Relaxed structures: I-42d CuBSe2(110) on R-3 MgTiO3(10-14)

2 cells of CuBSe2(110) on 2 of MgTiO3(10-14), with [1-10] along [20-2-1]; the film is strained by +4.6% and −0.5% in the plane and −1.5% along its normal. The learned potential PET-MAD placed the film on the substrate, for up to three pairs of terminations. DFT then relaxed up to 6 Å on each side of the interface, with the rest of the substrate held and the rest of the film rigid, and the same atoms of each slab alone.

The interface (20 B, 20 Cu, 28 Mg, 84 O, 40 Se and 28 Ti atoms), relaxed in r2SCAN+rVV10:
220
Lattice="0 7.4233 0 -10.0892 0 0 0 0 50.4" pbc="T T F"
O -8.579 0.132 6.619
O -3.534 0.132 6.619
O -5.856 1.174 7.268
O -0.811 1.174 7.268
O -9.465 4.9 7.293
O -4.421 4.9 7.293
Ti -9.931 6.671 7.595
Ti -4.887 6.671 7.595
Mg -10.001 2.909 7.737
Mg -4.956 2.909 7.737
Ti -7.486 0.723 7.916
Ti -2.441 0.723 7.916
Mg -7.674 4.56 8.18
Mg -2.629 4.56 8.18
O -6.701 6.304 8.233
O -1.656 6.304 8.233
O -8.159 2.525 8.291
O -3.114 2.525 8.291
O -9.086 7.198 9.117
O -4.042 7.198 9.117
O -6.032 3.638 9.26
O -0.987 3.638 9.26
O -6.852 0.958 9.993
O -1.808 0.958 9.993
O -8.406 4.57 10.063
O -3.361 4.57 10.063
Ti -7.547 2.631 10.303
Ti -2.502 2.631 10.303
Mg -7.547 6.423 10.309
Mg -2.502 6.423 10.309
Mg -10.078 0.454 10.754
Mg -5.033 0.454 10.754
Ti -5.044 4.191 10.757
Ti 0.001 4.191 10.757
O -9.237 2.289 11.02
O -4.193 2.289 11.02
O -5.742 5.884 11.08
O -0.697 5.884 11.08
O -6.574 3.225 11.792
O -1.529 3.225 11.792
O -8.551 7.025 11.974
O -3.506 7.025 11.974
O -5.886 0.549 12.722
O -0.842 0.549 12.722
O -9.393 4.377 12.709
O -4.348 4.377 12.709
Mg -5.045 2.377 13.024
Mg 0 2.377 13.024
Ti -5.045 6.082 13.033
Ti 0 6.082 13.033
Ti -7.567 0.181 13.454
Ti -2.522 0.181 13.454
Mg -7.567 3.886 13.463
Mg -2.522 3.886 13.463
O -8.264 1.886 13.778
O -3.219 1.886 13.778
O -6.725 5.715 13.765
O -1.681 5.715 13.765
O -9.105 6.661 14.513
O -4.061 6.661 14.513
O -6.029 3.03 14.682
O -0.984 3.03 14.682
O -6.87 0.382 15.417
O -1.826 0.382 15.417
O -8.409 3.977 15.43
O -3.364 3.977 15.43
Ti -7.567 2.087 15.741
Ti -2.522 2.087 15.741
Mg -7.567 5.805 15.732
Mg -2.522 5.805 15.732
Ti -5.045 3.61 16.162
Ti 0 3.61 16.162
Mg -5.045 7.314 16.171
Mg 0 7.314 16.171
O -9.247 1.719 16.473
O -4.203 1.719 16.473
O -5.741 5.314 16.486
O -0.697 5.314 16.486
O -6.583 2.666 17.221
O -1.538 2.666 17.221
O -8.551 6.458 17.39
O -3.506 6.458 17.39
O -9.393 3.81 18.125
O -4.348 3.81 18.125
O -5.886 7.405 18.138
O -0.842 7.405 18.138
Mg -5.045 1.81 18.44
Mg 0 1.81 18.44
Ti -5.045 5.515 18.449
Ti 0 5.515 18.449
Mg -7.567 3.319 18.879
Mg -2.522 3.319 18.879
Ti -7.567 7.038 18.87
Ti -2.522 7.038 18.87
O -8.264 1.319 19.194
O -3.219 1.319 19.194
O -6.725 5.147 19.181
O -1.681 5.147 19.181
O -9.102 6.089 19.92
O -4.061 6.09 19.914
O -6.037 2.461 20.119
O -0.99 2.454 20.115
O -6.872 7.238 20.834
O -1.832 7.237 20.832
O -8.414 3.402 20.867
O -3.367 3.407 20.87
Ti -7.544 1.513 21.162
Ti -2.532 1.508 21.183
Mg -7.58 5.239 21.172
Mg -2.537 5.243 21.176
Ti -10.08 3 21.575
Ti -5.044 3.063 21.592
Mg -5.047 6.729 21.574
Mg -0.006 6.737 21.565
O -9.254 1.141 21.848
O -4.227 1.148 21.854
O -0.671 4.731 21.86
O -5.743 4.751 21.88
O -6.607 2.084 22.665
O -1.557 2.055 22.672
O -8.569 5.924 22.823
O -3.561 5.926 22.786
O -9.469 3.183 23.592
O -4.42 3.2 23.575
O -0.869 6.805 23.582
O -5.946 6.875 23.616
Mg -10.046 1.149 23.764
Mg -5.013 1.207 23.777
Ti -0.163 4.926 23.782
Ti -5.099 4.957 23.882
Mg -7.651 2.754 24.287
O -1.75 4.502 24.349
Ti -7.631 6.49 24.301
Ti -2.655 6.503 24.337
Mg -2.633 2.717 24.377
O -6.795 4.611 24.484
O -8.3 0.736 24.609
O -3.243 0.767 24.578
O -4.046 5.517 25.268
O -9.148 5.392 25.431
Se -5.993 2.625 26.476
B -9.746 5.53 26.624
Se -1.357 6.475 26.729
Se -1.465 2.949 26.893
Cu -4.891 4.73 26.877
Se -6.315 6.74 27.036
Cu -0.237 1.006 27.175
B -5.333 1.052 27.382
Cu -7.425 2.874 28.437
Se -8.76 4.901 28.361
Se -3.774 1.002 28.589
B -2.523 2.696 28.598
B -7.521 6.513 28.702
Se -8.71 0.847 28.84
Cu -2.471 6.432 28.766
Se -3.721 4.445 28.86
Se -1.218 2.642 30.296
Cu -10.029 4.655 30.414
Se -6.264 6.33 30.356
B -10.028 1.001 30.491
B -4.997 4.647 30.499
Cu -5.089 0.941 30.564
Se -6.288 2.99 30.611
Se -1.161 6.695 30.674
Se -8.776 1.127 32.162
Se -3.732 4.839 32.162
B -7.517 2.817 32.323
Cu -2.479 2.82 32.322
Cu -7.524 6.531 32.322
B -2.473 6.528 32.323
Se -3.728 0.795 32.484
Se -8.773 4.506 32.484
Se -6.25 2.65 33.996
Se -1.206 6.362 33.996
Cu -10.045 0.961 34.16
B -4.995 0.962 34.158
B -10.04 4.673 34.158
Cu -5 4.673 34.16
Se -1.208 2.982 34.318
Se -6.252 6.694 34.318
Se -3.732 1.127 35.834
Se -8.776 4.839 35.834
Cu -7.524 2.82 35.994
B -2.473 2.817 35.994
B -7.517 6.528 35.994
Cu -2.479 6.531 35.994
Se -8.773 0.795 36.156
Se -3.728 4.506 36.156
Se -1.206 2.65 37.668
Se -6.25 6.362 37.668
B -10.04 0.962 37.83
Cu -5 0.961 37.832
Cu -10.045 4.673 37.832
B -4.995 4.673 37.83
Se -6.252 2.982 37.99
Se -1.208 6.694 37.99
Se -8.755 1.12 39.517
Se -3.71 4.831 39.517
B -7.512 2.827 39.656
Cu -2.484 2.782 39.668
Cu -7.529 6.494 39.668
B -2.467 6.538 39.656
Se -3.759 0.775 39.815
Se -8.803 4.487 39.815
Se -6.234 2.669 41.311
Se -1.19 6.381 41.311
B -5.062 0.927 41.497
B -0.018 4.639 41.497
Cu -9.808 0.88 41.667
Se -1.203 2.886 41.694
Cu -4.764 4.592 41.667
Se -6.247 6.598 41.694
B -2.875 2.966 42.833
B -7.92 6.677 42.833
Cu -7.932 2.748 42.897
Cu -2.887 6.46 42.897
Se -3.884 1.19 43.18
Se -8.928 4.901 43.18
Se -8.69 0.738 43.785
Se -3.645 4.45 43.785

The strained slab of I-42d CuBSe2(110) alone (20 B, 20 Cu and 40 Se atoms), relaxed in r2SCAN+rVV10:
80
Lattice="0 7.4233 0 -10.0892 0 0 0 0 30.72" pbc="T T F"
Se -6.188 2.589 6.631
Se -1.143 6.301 6.631
Se -1.385 3.052 7.267
Se -6.43 6.763 7.266
Cu -0.384 0.888 7.517
Cu -5.429 4.599 7.518
B -5.446 1.133 7.663
B -0.402 4.846 7.663
Cu -7.293 2.696 8.735
Cu -2.248 6.406 8.735
Se -3.734 1.017 8.754
Se -8.779 4.729 8.754
B -2.556 2.761 8.951
B -7.601 6.473 8.951
Se -8.779 0.789 9.127
Se -3.734 4.5 9.127
Se -1.253 2.622 10.629
Se -6.297 6.334 10.629
Cu -5.038 0.917 10.767
B -10.053 0.963 10.782
Cu -10.083 4.628 10.767
B -5.009 4.674 10.782
Se -6.26 2.971 10.916
Se -1.216 6.683 10.916
Se -8.797 1.111 12.45
Se -3.752 4.822 12.45
B -7.538 2.8 12.61
Cu -2.5 2.803 12.61
Cu -7.544 6.514 12.61
B -2.493 6.512 12.61
Se -3.748 0.778 12.771
Se -8.793 4.49 12.771
Se -6.271 2.634 14.284
Se -1.226 6.345 14.284
Cu -10.066 0.944 14.448
B -5.016 0.945 14.446
B -10.06 4.657 14.446
Cu -5.021 4.656 14.448
Se -1.228 2.966 14.606
Se -6.273 6.677 14.606
Se -3.752 1.111 16.121
Se -8.797 4.822 16.121
Cu -7.544 2.803 16.282
B -2.493 2.8 16.282
B -7.538 6.512 16.282
Cu -2.5 6.514 16.282
Se -8.793 0.778 16.443
Se -3.748 4.49 16.443
Se -1.226 2.634 17.956
Se -6.271 6.345 17.956
B -10.06 0.945 18.118
Cu -5.021 0.944 18.12
Cu -10.066 4.656 18.12
B -5.016 4.657 18.118
Se -6.273 2.966 18.278
Se -1.228 6.677 18.278
Se -8.775 1.103 19.805
Se -3.731 4.815 19.805
B -7.532 2.81 19.943
B -2.487 6.522 19.943
Cu -2.505 2.766 19.956
Cu -7.549 6.477 19.956
Se -3.779 0.759 20.102
Se -8.824 4.471 20.102
Se -6.255 2.652 21.599
Se -1.21 6.364 21.599
B -5.083 0.911 21.785
B -0.038 4.622 21.785
Cu -9.829 0.864 21.955
Se -1.223 2.87 21.981
Cu -4.784 4.576 21.955
Se -6.268 6.581 21.981
B -2.896 2.949 23.12
B -7.941 6.66 23.12
Cu -7.952 2.732 23.185
Cu -2.908 6.443 23.185
Se -3.904 1.173 23.468
Se -8.949 4.885 23.468
Se -8.71 0.722 24.073
Se -3.666 4.434 24.073
